Relaxed surfaces of Sr2ZnMg3P4 (P-3m1)

Miller indices refer to the conventional cell with roughly a = 8.5 Å, c = 7.2 Å. A slab's termination, or an adsorbate's site, needn't be the most stable one. Unless it was free, the lattice is the bulk crystal's, which may come from another functional.

A (02-21) slab (24 Mg, 32 P, 16 Sr and 8 Zn atoms), relaxed in r2SCAN:
80
Lattice="8.4892 0 0 -4.2446 16.2054 0 0 0 27.2003" pbc="T T F"
Mg 4.245 0.205 7.961
Mg 2.188 8.271 8.087
Mg 6.301 8.271 8.087
Zn 0 0.12 8.266
P 4.245 6.937 8.322
P -2.154 15.156 8.422
P 2.154 15.156 8.422
P 0 7.044 8.527
Sr 4.245 12.873 8.631
Sr 2.097 4.729 8.654
Sr 6.392 4.729 8.654
Sr 0 12.839 8.706
P 0 2.443 8.843
P 4.245 2.521 8.916
P -2.171 10.614 8.931
P 2.171 10.614 8.931
Mg 2.119 1.318 9.694
Mg 6.37 1.318 9.694
Mg 0 9.392 9.739
Zn 4.245 9.609 9.793
Mg 4.245 6.668 10.884
Zn 0 6.6 10.985
Mg -2.143 14.732 11.007
Mg 2.143 14.732 11.007
P 2.09 5.399 11.688
P 6.399 5.399 11.688
P 4.245 13.506 11.715
P 0 13.465 11.765
Sr 0 3.103 11.946
Sr 4.245 3.108 11.968
Sr -2.114 11.214 11.974
Sr 2.114 11.214 11.974
P 2.081 0.807 12.233
P 6.408 0.807 12.233
P 0 8.907 12.219
P 4.245 8.944 12.156
Mg 2.102 7.684 12.917
Mg 6.387 7.684 12.917
Zn 4.245 15.834 12.944
Mg 0 15.761 12.974
Mg 4.245 13.078 14.226
Mg 2.102 4.951 14.283
Mg 6.387 4.951 14.283
Zn 0 13.005 14.257
P 0 3.727 14.981
P 4.245 3.691 15.044
P -2.081 11.828 14.967
P 2.081 11.828 14.967
Sr 2.114 1.421 15.226
Sr 6.375 1.421 15.226
Sr 4.245 9.526 15.233
Sr 0 9.531 15.254
P 4.245 15.375 15.436
P 2.09 7.235 15.513
P 6.399 7.235 15.513
P 0 15.334 15.486
Zn 0 6.035 16.216
Mg -2.102 14.108 16.193
Mg 2.102 14.108 16.193
Mg 4.245 5.966 16.316
Zn 4.245 3.025 17.407
Mg 0 3.243 17.461
Mg -2.119 11.317 17.506
Mg 2.119 11.317 17.506
P 2.171 2.021 18.269
P 6.319 2.021 18.269
P 4.245 10.114 18.285
P 0 10.192 18.357
Sr 2.097 7.905 18.546
Sr 6.392 7.905 18.546
Sr 4.245 16.001 18.494
Sr 0 15.967 18.569
P 0 5.591 18.673
P -2.09 13.684 18.779
P 2.09 13.684 18.779
P 4.245 5.698 18.879
Zn 0 12.514 18.934
Mg 2.188 4.364 19.114
Mg 6.301 4.364 19.114
Mg 4.245 12.429 19.239

A (0001) slab (12 Mg, 16 P, 8 Sr and 4 Zn atoms), relaxed in r2SCAN:
40
Lattice="8.4892 0 0 -4.2446 7.3518 0 0 0 28.0286" pbc="T T F"
Mg 0 2.465 7.805
Mg -2.11 6.12 7.805
Mg 2.11 6.12 7.805
Zn 4.245 2.451 8.092
P 2.165 1.25 8.408
P 6.324 1.25 8.408
P 0 4.901 8.41
P 4.245 4.852 8.408
Sr 0 0 10.403
Sr -2.105 3.686 10.412
Sr 2.105 3.686 10.412
Sr 0 7.332 10.412
P 0 2.496 12.335
P -2.083 6.104 12.335
P 2.083 6.104 12.335
P 4.245 2.451 12.351
Mg 2.15 1.241 13.105
Mg 6.339 1.241 13.105
Zn 0 4.901 13.071
Mg 4.245 4.869 13.105
Mg 0 2.483 14.924
Mg -2.095 6.111 14.924
Mg 2.095 6.111 14.924
Zn 4.245 2.451 14.958
P 2.162 1.248 15.694
P 6.327 1.248 15.694
P 0 4.901 15.678
P 4.245 4.856 15.694
Sr 0 0 17.626
Sr 4.245 0.019 17.616
Sr 2.139 3.666 17.616
Sr 6.35 3.666 17.616
P 0 2.5 19.621
P 4.245 2.451 19.619
P -2.08 6.102 19.621
P 2.08 6.102 19.621
Zn 0 4.901 19.937
Mg 2.134 1.232 20.224
Mg 6.355 1.232 20.224
Mg 4.245 4.887 20.224
